Relaxed point defects in BePd (Pm-3m)

Each is one defect in a periodic cell, named by the atoms that it adds and removes. Nearby atoms may have rearranged, and its site needn't be the most stable one. Unless it was free, the lattice is the bulk crystal's, which may come from another functional.

One Be vacancy (Be31Pd32), relaxed in r2SCAN:
63
Lattice="5.6246 -5.6246 -5.6246 5.6246 5.6246 -5.6246 5.6246 5.6246 5.6246" pbc="T T T"
Be 8.448 0 -8.448
Pd 7.031 -1.404 -7.031
Pd 7.031 1.404 -7.031
Pd 9.843 1.406 -7.028
Be 5.625 -2.823 -5.625
Be 5.625 0 -5.625
Be 8.437 0 -5.625
Be 5.625 2.823 -5.625
Be 8.425 2.824 -5.625
Be 11.249 2.812 -5.625
Pd 4.221 -4.221 -4.221
Pd 4.219 -1.404 -4.219
Pd 7.031 -1.404 -4.219
Pd 4.219 1.404 -4.219
Pd 7.031 1.404 -4.219
Pd 9.843 1.406 -4.221
Pd 4.221 4.221 -4.221
Pd 7.028 4.221 -4.221
Pd 9.845 4.219 -4.219
Pd 12.653 4.219 -4.219
Be 2.812 -2.812 -2.812
Be 5.625 -2.824 -2.824
Be 2.801 0 -2.801
Be 5.625 0 -2.812
Be 8.448 0 -2.801
Be 2.812 2.812 -2.812
Be 5.625 2.824 -2.824
Be 8.437 2.812 -2.812
Be 11.249 2.801 -2.801
Be 5.625 5.625 -2.823
Be 8.425 5.625 -2.824
Be 11.249 5.625 -2.812
Pd 1.403 -1.403 -1.403
Pd 4.221 -1.406 -1.406
Pd 7.028 -1.406 -1.406
Pd 1.403 1.403 -1.403
Pd 4.221 1.406 -1.406
Pd 7.028 1.406 -1.406
Pd 9.846 1.403 -1.403
Pd 4.219 4.219 -1.404
Pd 7.031 4.219 -1.404
Pd 9.843 4.221 -1.406
Pd 7.031 7.031 -1.404
Pd 9.843 7.028 -1.406
Be 2.802 0 0
Be 5.625 0 0
Be 8.447 0 0
Be 2.801 2.801 0
Be 5.625 2.812 0
Be 8.448 2.801 0
Be 5.625 5.625 0
Be 8.437 5.625 0
Be 8.448 8.448 0
Pd 1.403 1.403 1.403
Pd 4.221 1.406 1.406
Pd 7.028 1.406 1.406
Pd 4.219 4.219 1.404
Pd 7.031 4.219 1.404
Pd 7.031 7.031 1.404
Be 2.812 2.812 2.812
Be 5.625 2.824 2.824
Be 5.625 5.625 2.823
Pd 4.221 4.221 4.221
